Relaxed point defects in Mg4TiN4 (P-1)

Each is one defect in a periodic cell, named by the atoms that it adds and removes. Nearby atoms may have rearranged, and its site needn't be the most stable one. Unless it was free, the lattice is the bulk crystal's, which may come from another functional.

One interstitial Ti atom (Mg32N32Ti9, charge +3, atomic moments summing to 0.8 μB), loosely relaxed in r2SCAN:
73
Lattice="8.8894 -5.072 -0.0012 -6.3406 -2.5624 -7.7553 6.4677 2.5222 -7.7553" pbc="T T T"
N 6.84 -3.962 -14.748
Ti 7.872 -5.043 -13.439
Mg 5.952 -2.883 -13.373
N 9.418 -3.938 -13.146
N 3.883 -3.796 -13.04
Mg 4.284 -1.86 -12.109
N 6.957 -5.528 -11.855
N 3.485 -0.076 -11.873
Mg 8.533 -2.564 -11.651
Mg 4.924 -5.246 -11.581
Mg 1.452 -0.067 -11.606
Ti 2.557 -3.544 -11.465
N 6.306 -2.112 -11.509
N 1.18 -2.183 -11.436
Mg 7.79 -4.982 -10.065
N 3.967 -3.835 -10.103
N 9.505 -3.767 -10.143
Mg 4.323 0.164 -10.016
Ti 11.119 -2.702 -9.89
Ti 5.622 -2.753 -9.828
Ti 0.197 -2.724 -9.798
Mg 2.18 -5.256 -9.745
N 6.694 -3.823 -8.653
N 5.018 -1.35 -8.721
N -0.353 -1.307 -8.693
N 10.489 -1.321 -8.686
N 3.135 -6.467 -8.592
N 1.228 -3.848 -8.57
N 12.131 -3.833 -8.621
Mg 8.607 -2.679 -8.513
Mg 14.017 -2.75 -8.415
Mg -2.307 -2.709 -8.425
Mg 3.106 -2.704 -8.392
Mg 1.421 0.039 -8.372
Mg 6.812 0.027 -8.353
Mg 4.825 -5.058 -8.304
Mg -0.627 -5.046 -8.34
Mg 7.656 -5.145 -7.231
Mg 11.303 -2.53 -7.173
Mg 4.151 -0.159 -7.174
Mg 9.569 -0.124 -7.195
Mg 2.261 -5.235 -7.068
Mg 5.812 -2.501 -7.087
Mg 0.458 -2.428 -7.052
N 5.786 -6.339 -6.989
Mg -4.961 -2.504 -7.048
N 7.708 -1.376 -6.979
N 9.454 -3.821 -6.876
N 2.319 -1.344 -6.915
N 3.95 -3.848 -6.81
N 5.927 1.188 -6.825
N -1.507 -3.858 -6.673
Ti 8.726 -2.468 -5.801
Ti -2.068 -2.225 -5.735
Ti 3.327 -2.452 -5.637
Mg 1.275 -0.164 -5.492
Mg 6.614 -0.2 -5.511
Mg 4.702 -5.25 -5.408
N 4.914 -1.375 -5.381
N -0.471 -1.25 -5.435
N 2.406 -3.044 -4.08
N 7.974 -2.737 -3.956
Mg 7.573 -5.049 -3.897
Mg 0.399 -2.55 -3.881
Mg 4.065 0.014 -3.903
Mg 5.822 -2.54 -3.842
N 5.569 -4.556 -3.656
N 2.022 0.37 -3.664
Mg 3.269 -2.445 -2.304
N -0.406 -1.23 -2.349
N 4.978 -1.202 -2.331
Ti 1.188 -0.203 -2.062
N 2.211 -1.304 -0.822

N in place of one Mg atom (Mg31N33Ti8, charge +1), loosely relaxed in r2SCAN:
72
Lattice="8.8894 -5.072 -0.0012 -6.3406 -2.5624 -7.7553 6.4677 2.5222 -7.7553" pbc="T T T"
N 6.8 -3.854 -14.679
Ti 7.851 -4.943 -13.42
Mg 5.716 -2.72 -13.261
N 3.942 -3.921 -13.141
N 9.448 -3.857 -13.145
N 6.969 -5.509 -11.846
N 3.492 -0.3 -11.826
Mg 3.189 -2.45 -11.659
Mg 8.564 -2.507 -11.679
Mg 4.934 -5.118 -11.606
Mg 1.429 -0.085 -11.63
N 1.158 -2.156 -11.45
N 6.507 -2.154 -11.459
Mg 7.787 -4.939 -10.057
N 4.06 -3.751 -10.128
N 9.543 -3.714 -10.14
Mg 2.327 -4.912 -9.995
Mg 4.335 0.113 -10.016
Ti 0.198 -2.677 -9.875
Ti 5.658 -2.696 -9.855
Ti 11.087 -2.675 -9.818
N 3.077 -6.361 -8.699
N 5.068 -1.276 -8.7
N 10.464 -1.3 -8.709
N -0.304 -1.223 -8.705
N 1.249 -3.791 -8.601
N 6.709 -3.789 -8.614
N 12.107 -3.759 -8.609
Mg -0.574 -4.98 -8.433
Mg -2.329 -2.666 -8.422
Mg 3.133 -2.651 -8.429
Mg 8.544 -2.661 -8.436
Mg 14.011 -2.624 -8.427
Mg 4.839 -4.985 -8.349
Mg 1.387 0.063 -8.35
Mg 6.796 0.087 -8.319
Mg 2.195 -5.155 -7.174
Mg 7.622 -5.184 -7.231
Mg 4.151 -0.086 -7.174
Mg 9.561 -0.097 -7.194
Mg -5.013 -2.438 -7.083
Mg 0.464 -2.423 -7.136
Mg 5.799 -2.428 -7.054
Mg 11.28 -2.41 -7.067
N 2.298 -1.297 -6.963
N -3.106 -1.295 -6.933
N 7.716 -1.346 -6.867
N -1.541 -3.857 -6.831
N 3.99 -3.785 -6.834
N 9.359 -3.777 -6.805
N 5.933 1.298 -6.824
Ti -2.08 -2.427 -5.699
Ti 3.369 -2.368 -5.66
Ti 8.716 -2.419 -5.662
Mg 4.718 -5.196 -5.52
N -0.44 -1.418 -5.469
N 4.809 -1.195 -5.489
Mg 1.271 -0.184 -5.528
Mg 6.565 -0.168 -5.41
N 2.49 -2.988 -4.079
Mg 7.737 -5.335 -3.993
N 7.629 -3.156 -3.987
Mg 0.46 -2.642 -3.869
Mg 4.05 0.045 -3.904
N 5.77 -4.492 -3.697
N 1.919 0.478 -3.713
N 6.592 -3.524 -3.246
N -0.42 -1.231 -2.358
Mg 3.35 -2.359 -2.35
N 4.894 -1.016 -2.282
Ti 1.151 -0.145 -2.089
N 2.161 -1.265 -0.838

N in place of one Mg atom (Mg31N33Ti8, charge +3, atomic moments summing to 1.4 μB), loosely relaxed in r2SCAN:
72
Lattice="8.8894 -5.072 -0.0012 -6.3406 -2.5624 -7.7553 6.4677 2.5222 -7.7553" pbc="T T T"
N 6.803 -3.864 -14.668
Ti 7.843 -4.955 -13.403
N 3.959 -3.9 -13.151
Mg 5.73 -2.717 -13.245
N 9.435 -3.885 -13.134
N 6.968 -5.493 -11.825
N 3.49 -0.294 -11.816
Mg 8.542 -2.536 -11.669
Mg 3.222 -2.438 -11.652
Mg 4.942 -5.097 -11.6
Mg 1.429 -0.093 -11.618
N 1.187 -2.173 -11.429
N 6.499 -2.152 -11.438
N 4.067 -3.756 -10.122
N 9.546 -3.725 -10.121
Mg 2.368 -4.917 -9.987
Mg 7.781 -4.932 -10.045
Mg 4.34 0.094 -10.008
Ti 0.247 -2.686 -9.879
Ti 5.662 -2.701 -9.839
Ti 11.089 -2.68 -9.838
N 3.067 -6.374 -8.685
N -0.331 -1.27 -8.711
N 5.057 -1.291 -8.663
N 10.501 -1.295 -8.727
N 1.251 -3.809 -8.607
N 6.712 -3.797 -8.598
N 12.11 -3.761 -8.624
Mg -2.333 -2.653 -8.391
Mg 3.153 -2.658 -8.426
Mg 8.547 -2.665 -8.438
Mg 14.022 -2.647 -8.407
Mg -0.568 -4.988 -8.341
Mg 4.848 -4.991 -8.335
Mg 1.394 0.079 -8.346
Mg 6.804 0.075 -8.315
Mg 2.185 -5.179 -7.168
Mg 7.629 -5.177 -7.206
Mg 4.15 -0.06 -7.205
Mg 9.578 -0.079 -7.193
Mg -5.006 -2.45 -7.069
Mg 5.823 -2.45 -7.066
Mg 0.436 -2.45 -7.107
Mg 11.299 -2.42 -7.08
N -3.109 -1.287 -6.912
N 2.322 -1.296 -6.929
N 7.729 -1.331 -6.874
N -1.508 -3.837 -6.83
N 3.98 -3.791 -6.809
N 9.378 -3.775 -6.816
N 5.912 1.26 -6.803
Ti -2.08 -2.413 -5.679
Ti 8.763 -2.384 -5.687
Ti 3.324 -2.412 -5.647
Mg 4.662 -5.24 -5.52
Mg 1.25 -0.162 -5.508
N -0.45 -1.394 -5.448
N 4.821 -1.195 -5.423
Mg 6.609 -0.155 -5.406
N 7.623 -3.171 -4.058
N 2.481 -3.015 -4.081
Mg 7.756 -5.334 -3.915
N 6.34 -3.305 -3.874
Mg 0.449 -2.643 -3.853
Mg 4.002 0.107 -3.9
N 5.78 -4.479 -3.721
N 1.908 0.501 -3.698
Mg 3.325 -2.378 -2.345
N -0.398 -1.26 -2.32
N 4.894 -1.031 -2.333
Ti 1.158 -0.143 -2.078
N 2.196 -1.252 -0.838

N in place of one Mg atom (Mg31N33Ti8, charge -1), loosely relaxed in r2SCAN:
72
Lattice="8.8894 -5.072 -0.0012 -6.3406 -2.5624 -7.7553 6.4677 2.5222 -7.7553" pbc="T T T"
N 6.807 -3.846 -14.691
Ti 7.854 -4.937 -13.436
Mg 5.704 -2.725 -13.258
N 9.453 -3.845 -13.152
N 3.945 -3.917 -13.146
N 6.952 -5.481 -11.857
N 3.493 -0.405 -11.837
Mg 3.149 -2.498 -11.662
Mg 8.572 -2.503 -11.675
Mg 4.898 -5.13 -11.613
Mg 1.436 -0.08 -11.638
N 6.514 -2.155 -11.453
N 1.113 -2.126 -11.452
N 9.534 -3.726 -10.155
Mg 7.786 -4.931 -10.06
N 4.034 -3.772 -10.125
Mg 2.239 -4.995 -10.043
Mg 4.322 0.14 -10.043
Ti 0.186 -2.671 -9.874
Ti 5.633 -2.701 -9.862
Ti 11.108 -2.676 -9.852
N 3.108 -6.362 -8.699
N 5.038 -1.284 -8.715
N 10.486 -1.283 -8.718
N -0.325 -1.222 -8.692
N 1.251 -3.789 -8.609
N 6.69 -3.791 -8.62
N 12.119 -3.778 -8.595
Mg -0.556 -5.004 -8.5
Mg 14.003 -2.596 -8.491
Mg -2.311 -2.653 -8.402
Mg 3.117 -2.667 -8.438
Mg 8.551 -2.653 -8.427
Mg 4.831 -4.984 -8.331
Mg 1.373 0.072 -8.345
Mg 6.8 0.087 -8.312
Mg 2.206 -5.153 -7.183
Mg 7.63 -5.164 -7.201
Mg 4.14 -0.075 -7.199
Mg 9.567 -0.112 -7.195
Mg -5 -2.422 -7.07
Mg 0.436 -2.435 -7.124
Mg 11.261 -2.417 -7.083
Mg 5.812 -2.411 -7.045
N 2.271 -1.309 -6.964
N -3.106 -1.279 -6.903
N 7.698 -1.322 -6.92
N -1.504 -3.836 -6.83
N 3.986 -3.776 -6.825
N 9.356 -3.802 -6.836
N 5.936 1.309 -6.832
Ti -2.078 -2.423 -5.674
Ti 3.352 -2.351 -5.665
Ti 8.682 -2.449 -5.625
N 4.778 -1.161 -5.506
Mg 1.243 -0.166 -5.521
Mg 4.753 -5.135 -5.439
N -0.451 -1.41 -5.423
Mg 6.582 -0.217 -5.42
N 7.622 -3.093 -4.15
N 2.472 -2.976 -4.084
Mg 7.75 -5.229 -3.931
Mg 0.45 -2.63 -3.859
Mg 4.063 0.066 -3.914
N 1.966 0.444 -3.701
N 5.791 -4.611 -3.597
N 6.76 -3.578 -3.11
Mg 3.378 -2.362 -2.365
N -0.375 -1.26 -2.345
N 4.879 -0.984 -2.284
Ti 1.185 -0.16 -2.078
N 2.192 -1.253 -0.817

N in place of one Mg atom (Mg31N33Ti8, charge -3), loosely relaxed in r2SCAN:
72
Lattice="8.8894 -5.072 -0.0012 -6.3406 -2.5624 -7.7553 6.4677 2.5222 -7.7553" pbc="T T T"
N 6.844 -3.861 -14.688
Ti 7.876 -4.982 -13.436
N 4.064 -3.885 -13.158
Mg 5.784 -2.718 -13.239
N 9.464 -3.945 -13.135
N 6.971 -5.485 -11.855
N 3.437 -0.362 -11.921
Mg 3.19 -2.485 -11.685
Mg 8.625 -2.471 -11.683
Mg 4.931 -5.073 -11.594
Mg 1.378 -0.14 -11.581
N 1.132 -2.165 -11.474
N 6.553 -2.115 -11.45
Mg 2.369 -4.923 -10.086
Mg 7.797 -4.937 -10.074
N 9.528 -3.756 -10.133
N 4.072 -3.719 -10.146
Mg 4.288 0.231 -10.113
Ti 0.228 -2.718 -9.895
Ti 5.668 -2.668 -9.813
Ti 11.121 -2.7 -9.773
N 4.995 -1.208 -8.823
N 3.083 -6.374 -8.719
N 6.724 -3.865 -8.72
N 1.263 -3.819 -8.66
N -0.356 -1.282 -8.713
N 10.532 -1.24 -8.678
N 12.124 -3.792 -8.523
Mg 3.18 -2.585 -8.456
Mg -0.56 -4.999 -8.403
Mg 8.474 -2.66 -8.408
Mg 14.004 -2.681 -8.449
Mg -2.233 -2.641 -8.431
Mg 6.779 0.009 -8.321
Mg 1.373 0.079 -8.324
Mg 4.904 -4.892 -8.219
Mg 2.168 -5.206 -7.231
Mg 7.583 -5.102 -7.191
Mg 4.193 -0.187 -7.179
Mg 9.632 -0.062 -7.198
Mg -4.983 -2.446 -7.103
Mg 0.501 -2.422 -7.133
Mg 11.293 -2.414 -7.066
N 3.693 -3.859 -6.954
N 2.285 -1.281 -6.989
N -3.079 -1.356 -6.919
N 7.865 -1.175 -6.932
N 5.954 1.276 -6.852
N -1.402 -3.827 -6.837
N 9.365 -3.784 -6.842
N 4.723 -3.798 -5.911
Ti -2.011 -2.421 -5.699
Ti 8.771 -2.342 -5.704
Ti 3.418 -2.391 -5.623
Mg 6.602 -0.227 -5.51
Mg 1.275 -0.147 -5.525
N -0.46 -1.325 -5.401
N 4.762 -1.08 -5.308
Mg 4.889 -5.581 -5.167
Mg 5.789 -2.832 -4.351
N 7.877 -2.907 -4.138
N 2.46 -2.903 -4.019
Mg 7.73 -4.987 -3.893
Mg 4.031 0.108 -3.863
Mg 0.442 -2.579 -3.84
N 1.964 0.512 -3.697
N 5.747 -4.804 -3.447
N -0.383 -1.207 -2.364
Mg 3.328 -2.366 -2.282
N 4.958 -1.128 -2.327
Ti 1.187 -0.134 -2.092
N 2.243 -1.201 -0.847

N in place of one Mg atom (Mg31N33Ti8, charge +2, atomic moments summing to 0.7 μB), loosely relaxed in r2SCAN:
72
Lattice="8.8894 -5.072 -0.0012 -6.3406 -2.5624 -7.7553 6.4677 2.5222 -7.7553" pbc="T T T"
N 6.805 -3.857 -14.683
Ti 7.851 -4.939 -13.419
Mg 5.721 -2.721 -13.264
N 3.942 -3.915 -13.148
N 9.452 -3.863 -13.148
N 6.961 -5.48 -11.845
N 3.502 -0.301 -11.832
Mg 8.554 -2.526 -11.677
Mg 3.21 -2.447 -11.66
Mg 4.926 -5.093 -11.606
Mg 1.441 -0.077 -11.633
N 6.501 -2.157 -11.453
N 1.177 -2.147 -11.439
Mg 7.787 -4.93 -10.06
N 4.064 -3.747 -10.119
N 9.548 -3.727 -10.133
Mg 2.341 -4.919 -9.997
Mg 4.338 0.106 -10.016
Ti 0.228 -2.677 -9.892
Ti 5.663 -2.696 -9.847
Ti 11.09 -2.679 -9.819
N 3.077 -6.364 -8.693
N -0.325 -1.257 -8.716
N 5.069 -1.278 -8.677
N 10.464 -1.3 -8.715
N 1.251 -3.789 -8.613
N 6.712 -3.794 -8.61
N 12.109 -3.763 -8.609
Mg -0.559 -5.008 -8.428
Mg -2.339 -2.663 -8.417
Mg 3.145 -2.653 -8.432
Mg 8.546 -2.661 -8.434
Mg 14.015 -2.628 -8.426
Mg 1.387 0.071 -8.353
Mg 4.842 -4.987 -8.346
Mg 6.798 0.082 -8.316
Mg 2.196 -5.16 -7.173
Mg 7.623 -5.182 -7.221
Mg 4.15 -0.066 -7.19
Mg 9.568 -0.097 -7.191
Mg -5.003 -2.435 -7.083
Mg 0.447 -2.45 -7.131
Mg 5.815 -2.443 -7.053
Mg 11.281 -2.414 -7.065
N 2.312 -1.295 -6.954
N -1.522 -3.855 -6.856
N -3.103 -1.295 -6.933
N 7.714 -1.348 -6.854
N 3.992 -3.778 -6.818
N 9.358 -3.785 -6.811
N 5.925 1.28 -6.814
Ti -2.076 -2.431 -5.707
Ti 8.723 -2.426 -5.661
Ti 3.343 -2.387 -5.649
Mg 4.722 -5.203 -5.515
N -0.44 -1.422 -5.473
Mg 1.257 -0.179 -5.523
N 4.802 -1.173 -5.432
Mg 6.587 -0.155 -5.402
N 2.476 -3.004 -4.089
Mg 7.729 -5.339 -3.993
N 7.627 -3.157 -3.983
Mg 0.444 -2.644 -3.867
Mg 4.001 0.11 -3.914
N 5.767 -4.488 -3.699
N 1.904 0.5 -3.715
N 6.576 -3.508 -3.258
Mg 3.323 -2.374 -2.352
N -0.418 -1.234 -2.356
N 4.879 -1.01 -2.346
Ti 1.146 -0.138 -2.092
N 2.174 -1.261 -0.849

N in place of one Mg atom (Mg31N33Ti8, charge -2, atomic moments summing to 0.7 μB), loosely relaxed in r2SCAN:
72
Lattice="8.8894 -5.072 -0.0012 -6.3406 -2.5624 -7.7553 6.4677 2.5222 -7.7553" pbc="T T T"
N 6.846 -3.86 -14.692
Ti 7.879 -4.967 -13.438
N 4.06 -3.889 -13.152
N 9.467 -3.897 -13.153
Mg 5.776 -2.719 -13.235
N 6.98 -5.482 -11.862
N 3.432 -0.353 -11.92
Mg 3.194 -2.486 -11.684
Mg 8.602 -2.502 -11.659
Mg 4.934 -5.08 -11.604
Mg 1.379 -0.13 -11.586
N 1.134 -2.164 -11.462
N 6.545 -2.107 -11.443
Mg 2.372 -4.926 -10.083
Mg 7.798 -4.948 -10.072
N 9.52 -3.764 -10.129
N 4.077 -3.733 -10.129
Mg 4.292 0.208 -10.107
Ti 0.247 -2.728 -9.885
Ti 5.671 -2.671 -9.806
Ti 11.106 -2.701 -9.78
N 4.984 -1.224 -8.804
N 3.102 -6.365 -8.714
N 6.718 -3.878 -8.718
N -0.359 -1.3 -8.719
N 10.523 -1.25 -8.678
N 1.292 -3.813 -8.622
N 12.123 -3.792 -8.535
Mg 3.174 -2.578 -8.472
Mg -0.556 -5.011 -8.386
Mg -2.23 -2.662 -8.442
Mg 8.47 -2.667 -8.401
Mg 14.003 -2.686 -8.448
Mg 4.902 -4.961 -8.322
Mg 6.781 0.006 -8.318
Mg 1.369 0.084 -8.326
Mg 2.182 -5.212 -7.232
Mg 7.582 -5.113 -7.2
Mg 4.199 -0.169 -7.182
Mg 9.628 -0.069 -7.195
Mg -4.975 -2.453 -7.108
Mg 0.481 -2.417 -7.124
Mg 11.287 -2.418 -7.067
N 2.287 -1.286 -6.977
N 3.794 -3.852 -6.939
N -3.083 -1.35 -6.933
N 7.863 -1.181 -6.929
N -1.408 -3.828 -6.839
N 9.356 -3.789 -6.838
N 5.957 1.281 -6.845
N 4.766 -3.73 -5.981
Ti -2.02 -2.422 -5.701
Ti 8.763 -2.345 -5.695
Ti 3.384 -2.342 -5.617
Mg 6.615 -0.225 -5.511
Mg 1.251 -0.132 -5.515
N -0.47 -1.325 -5.402
N 4.77 -1.097 -5.308
Mg 4.903 -5.568 -5.2
Mg 5.772 -2.725 -4.171
N 7.865 -2.902 -4.122
N 2.478 -2.939 -4.048
Mg 7.682 -4.982 -3.894
Mg 4.048 0.113 -3.861
Mg 0.438 -2.577 -3.846
N 1.987 0.495 -3.694
N 5.681 -4.757 -3.485
N -0.395 -1.201 -2.369
N 4.995 -1.179 -2.351
Mg 3.32 -2.38 -2.282
Ti 1.181 -0.135 -2.098
N 2.243 -1.208 -0.864

N in place of one Ti atom (Mg32N33Ti7, charge +1), loosely relaxed in r2SCAN:
72
Lattice="8.8894 -5.072 -0.0012 -6.3406 -2.5624 -7.7553 6.4677 2.5222 -7.7553" pbc="T T T"
N 6.822 -3.867 -14.732
Ti 7.866 -4.968 -13.43
Mg 5.729 -2.765 -13.294
N 3.989 -3.921 -13.197
N 9.419 -3.877 -13.132
N 7.014 -5.525 -11.831
Mg 8.547 -2.438 -11.756
N 3.547 -0.339 -11.821
Mg 3.24 -2.472 -11.657
Mg 4.957 -5.134 -11.643
Mg 1.519 -0.011 -11.604
N 6.511 -2.166 -11.492
N 1.197 -2.118 -11.44
Mg 2.375 -4.983 -10.092
N 4.102 -3.775 -10.141
N 9.709 -3.434 -10.134
N 10.557 -2.337 -10.116
Mg 7.77 -4.958 -10.049
Ti 0.298 -2.66 -9.873
Ti 5.693 -2.717 -9.874
Mg 4.261 0.153 -9.928
N 10.405 -1.498 -9.016
N 3.15 -6.37 -8.703
N 5.12 -1.339 -8.685
N -0.239 -1.21 -8.736
N 1.307 -3.802 -8.633
N 6.751 -3.832 -8.629
Mg -0.505 -4.982 -8.38
Mg 13.929 -2.757 -8.409
Mg -2.292 -2.721 -8.441
Mg 3.19 -2.69 -8.43
Mg 8.566 -2.685 -8.407
N 3.329 1.119 -8.381
Mg 4.872 -5.024 -8.342
Mg 1.552 0.114 -8.285
Mg 6.814 0.051 -8.33
Mg 11.321 -2.531 -7.256
Mg 2.213 -5.201 -7.226
Mg 7.685 -5.187 -7.199
Mg -5.003 -2.473 -7.085
Mg 5.883 -2.475 -7.077
Mg 0.494 -2.428 -7.113
Mg 4.223 -0.156 -7.116
Mg 9.545 -0.103 -7.132
N -1.501 -3.873 -6.869
N 2.324 -1.379 -6.891
N -3.098 -1.319 -6.908
N 7.757 -1.339 -6.908
N 4.009 -3.842 -6.808
N 9.383 -3.827 -6.822
N 6.035 1.281 -6.786
Ti 8.757 -2.455 -5.657
Ti -2.062 -2.431 -5.685
Ti 3.345 -2.429 -5.657
Mg 4.648 -5.271 -5.46
Mg 1.276 -0.194 -5.476
N -0.478 -1.369 -5.434
N 4.934 -1.34 -5.376
Mg 6.679 -0.158 -5.447
N 7.74 -3.098 -4.099
N 2.392 -2.914 -4.106
Mg 7.72 -5.141 -3.905
Mg 0.352 -2.615 -3.852
Mg 4.092 0.056 -3.903
Mg 5.773 -2.536 -3.798
N 2.029 0.438 -3.673
N 4.899 -4.553 -3.339
Mg 3.251 -2.339 -2.359
N -0.425 -1.216 -2.348
N 5.015 -1.173 -2.341
Ti 1.176 -0.152 -2.086
N 2.213 -1.3 -0.847

N in place of one Ti atom (Mg32N33Ti7, charge -1), loosely relaxed in r2SCAN:
72
Lattice="8.8894 -5.072 -0.0012 -6.3406 -2.5624 -7.7553 6.4677 2.5222 -7.7553" pbc="T T T"
N 6.844 -3.849 -14.697
Ti 7.884 -4.962 -13.415
Mg 5.742 -2.75 -13.284
N 4.005 -3.928 -13.2
N 9.442 -3.879 -13.12
N 7.033 -5.521 -11.813
N 3.582 -0.391 -11.811
Mg 3.228 -2.491 -11.665
Mg 8.59 -2.45 -11.691
Mg 4.97 -5.135 -11.643
Mg 1.558 0.005 -11.562
N 6.53 -2.172 -11.473
N 1.187 -2.11 -11.435
Mg 2.363 -4.984 -10.086
N 4.096 -3.776 -10.14
N 9.704 -3.498 -10.121
N 10.567 -2.338 -10.119
Mg 7.819 -4.923 -10.041
Ti 0.282 -2.667 -9.871
Ti 5.689 -2.715 -9.863
Mg 4.235 0.159 -9.911
N 10.404 -1.472 -8.973
N 3.136 -6.369 -8.703
N 5.112 -1.331 -8.677
N -0.306 -1.243 -8.718
N 1.3 -3.8 -8.634
N 6.739 -3.825 -8.622
Mg -0.521 -5.023 -8.404
Mg -2.273 -2.692 -8.446
Mg 3.174 -2.669 -8.43
Mg 8.584 -2.673 -8.423
Mg 13.929 -2.731 -8.408
Mg 4.866 -5.024 -8.342
Mg 1.544 0.134 -8.315
Mg 6.815 0.059 -8.335
N 3.342 1.127 -8.346
Mg 11.32 -2.517 -7.252
Mg 2.215 -5.186 -7.21
Mg 7.661 -5.179 -7.177
Mg 9.566 -0.127 -7.185
Mg -4.992 -2.461 -7.078
Mg 5.876 -2.476 -7.068
Mg 0.468 -2.437 -7.1
Mg 4.219 -0.153 -7.09
N -1.491 -3.87 -6.873
N 2.303 -1.379 -6.875
N -3.114 -1.307 -6.89
N 7.749 -1.33 -6.904
N 3.983 -3.836 -6.824
N 9.363 -3.833 -6.822
N 6.044 1.287 -6.783
Ti 8.749 -2.453 -5.656
Ti -2.07 -2.437 -5.682
Ti 3.343 -2.433 -5.642
Mg 1.237 -0.186 -5.46
Mg 4.66 -5.222 -5.427
N -0.51 -1.36 -5.403
N 4.932 -1.327 -5.376
Mg 6.687 -0.152 -5.449
N 7.77 -3.079 -4.101
N 2.381 -2.917 -4.104
Mg 4.097 0.057 -3.898
Mg 7.521 -5.13 -3.823
Mg 0.338 -2.614 -3.84
Mg 5.766 -2.585 -3.803
N 2.042 0.439 -3.674
N 5.051 -4.595 -3.314
N 5.011 -1.183 -2.352
Mg 3.253 -2.379 -2.349
N -0.426 -1.224 -2.339
Ti 1.173 -0.153 -2.092
N 2.221 -1.277 -0.856

N in place of one Ti atom (Mg32N33Ti7, charge -3, atomic moments summing to 1.3 μB), loosely relaxed in r2SCAN:
72
Lattice="8.8894 -5.072 -0.0012 -6.3406 -2.5624 -7.7553 6.4677 2.5222 -7.7553" pbc="T T T"
N 6.802 -3.874 -14.706
Ti 7.82 -4.975 -13.44
Mg 5.712 -2.756 -13.261
N 9.402 -3.885 -13.169
N 3.968 -3.873 -13.121
N 6.902 -5.577 -11.878
N 3.48 -0.42 -11.8
Mg 4.862 -5.158 -11.662
Mg 3.145 -2.509 -11.645
Mg 8.646 -2.601 -11.537
N 6.531 -2.176 -11.452
Mg 1.41 0 -11.507
N 1.095 -2.144 -11.408
Mg 2.336 -4.959 -10.06
Mg 7.727 -5 -10.053
N 9.373 -3.902 -10.122
N 4.044 -3.761 -10.114
Mg 4.227 0.154 -9.951
Ti 5.656 -2.728 -9.853
Ti 0.201 -2.719 -9.833
N 3.107 -6.349 -8.713
N -0.489 -1.381 -8.671
N 5.077 -1.336 -8.678
N 6.623 -3.858 -8.588
N 1.252 -3.832 -8.617
Mg 8.811 -2.623 -8.596
N 10.328 -1.2 -8.557
Mg -0.694 -5.171 -8.454
Mg 13.802 -2.702 -8.521
Mg 1.427 0.222 -8.499
Mg -2.279 -2.706 -8.4
Mg 3.129 -2.695 -8.407
N 3.289 1.07 -8.365
Mg 4.826 -5.02 -8.319
Mg 6.791 0.077 -8.323
Mg 11.273 -2.493 -7.343
Mg 2.15 -5.213 -7.198
Mg 7.639 -5.157 -7.217
Mg 0.387 -2.48 -7.092
Mg 5.893 -2.457 -7.097
Mg -5.043 -2.444 -7.078
Mg 4.176 -0.17 -7.116
Mg 9.559 -0.079 -7.132
N 9.345 -3.836 -6.87
N 2.256 -1.447 -6.868
N -3.143 -1.315 -6.873
N 7.673 -1.274 -6.888
N 3.951 -3.853 -6.804
N -1.461 -3.797 -6.784
N 5.979 1.294 -6.812
Ti 8.767 -2.391 -5.735
Ti 3.32 -2.465 -5.635
Ti -2.095 -2.401 -5.628
Mg 1.231 -0.17 -5.562
Mg 4.654 -5.265 -5.455
Mg 6.633 -0.121 -5.457
N -0.498 -1.343 -5.382
N 4.902 -1.338 -5.397
N 7.929 -2.932 -4.141
N 2.47 -3.021 -4.047
Mg 7.741 -5.017 -3.909
Mg 5.905 -2.466 -3.867
Mg 4.021 0.008 -3.895
Mg 0.412 -2.634 -3.847
N 5.601 -4.625 -3.747
N 1.963 0.392 -3.717
N 6.088 -4.308 -2.583
N 4.966 -1.223 -2.389
N -0.408 -1.254 -2.349
Mg 3.283 -2.498 -2.237
Ti 1.155 -0.153 -2.081
N 2.186 -1.189 -0.823

N in place of one Ti atom (Mg32N33Ti7, charge -5), loosely relaxed in r2SCAN:
72
Lattice="8.8894 -5.072 -0.0012 -6.3406 -2.5624 -7.7553 6.4677 2.5222 -7.7553" pbc="T T T"
N 6.795 -3.805 -14.622
Ti 7.819 -4.909 -13.362
N 9.393 -3.834 -13.156
N 3.991 -3.925 -13.12
Mg 5.591 -2.544 -13.073
N 6.935 -5.622 -11.833
N 4.378 -1.036 -11.737
Mg 4.908 -5.15 -11.638
Mg 3.168 -2.63 -11.598
Mg 8.824 -2.505 -11.497
Mg 1.497 0.247 -11.469
N 1.222 -1.954 -11.386
N 6.782 -2.362 -11.345
Mg 7.72 -4.879 -10.058
N 4.054 -3.819 -10.079
Mg 4.184 0.287 -10.061
Mg 2.321 -4.952 -10.002
N 9.39 -3.83 -10.037
Ti 0.21 -2.654 -9.869
Ti 5.635 -2.653 -9.878
N 3.004 -6.369 -8.684
N -0.482 -1.336 -8.702
N 1.227 -3.772 -8.617
N 6.592 -3.789 -8.575
N 5.093 -1.263 -8.649
N 10.384 -1.14 -8.554
Mg 8.799 -2.571 -8.536
Mg 4.793 -4.982 -8.372
Mg 13.907 -2.7 -8.366
Mg -2.303 -2.643 -8.353
Mg 3.11 -2.644 -8.418
Mg 1.445 0.289 -8.438
Mg -0.704 -5.006 -8.29
Mg 6.781 0.097 -8.284
N 3.319 1.177 -8.334
Mg 11.308 -2.388 -7.277
Mg 2.117 -5.165 -7.16
Mg 7.564 -5.15 -7.221
Mg -5.048 -2.421 -7.084
Mg 0.33 -2.419 -7.084
Mg 5.881 -2.433 -7.088
Mg 4.176 -0.135 -7.121
Mg 9.571 -0.041 -7.115
N 5.709 -6.374 -7.014
N 3.842 -3.825 -6.853
N 2.252 -1.366 -6.887
N 9.295 -3.82 -6.819
N -1.474 -3.73 -6.805
N 7.693 -1.247 -6.839
N 5.993 1.329 -6.747
Ti 8.747 -2.393 -5.67
Mg 4.667 -5.271 -5.633
Ti 3.287 -2.43 -5.649
Mg 1.205 -0.164 -5.515
Ti -2.126 -2.318 -5.436
N -0.488 -1.312 -5.409
N 4.897 -1.346 -5.394
Mg 6.638 -0.095 -5.375
N 5.735 -6.201 -3.985
N 5.588 -4.688 -4.009
N 2.404 -2.895 -4.044
N 7.881 -2.878 -4.038
Mg 7.58 -5.037 -3.94
Mg 5.792 -2.699 -3.868
Mg 3.998 -0.013 -3.882
Mg 0.245 -2.731 -3.807
N 1.956 0.44 -3.695
N 4.99 -1.203 -2.412
N -0.439 -1.197 -2.329
Mg 3.279 -2.441 -2.219
Ti 1.112 -0.138 -2.085
N 2.149 -1.195 -0.834
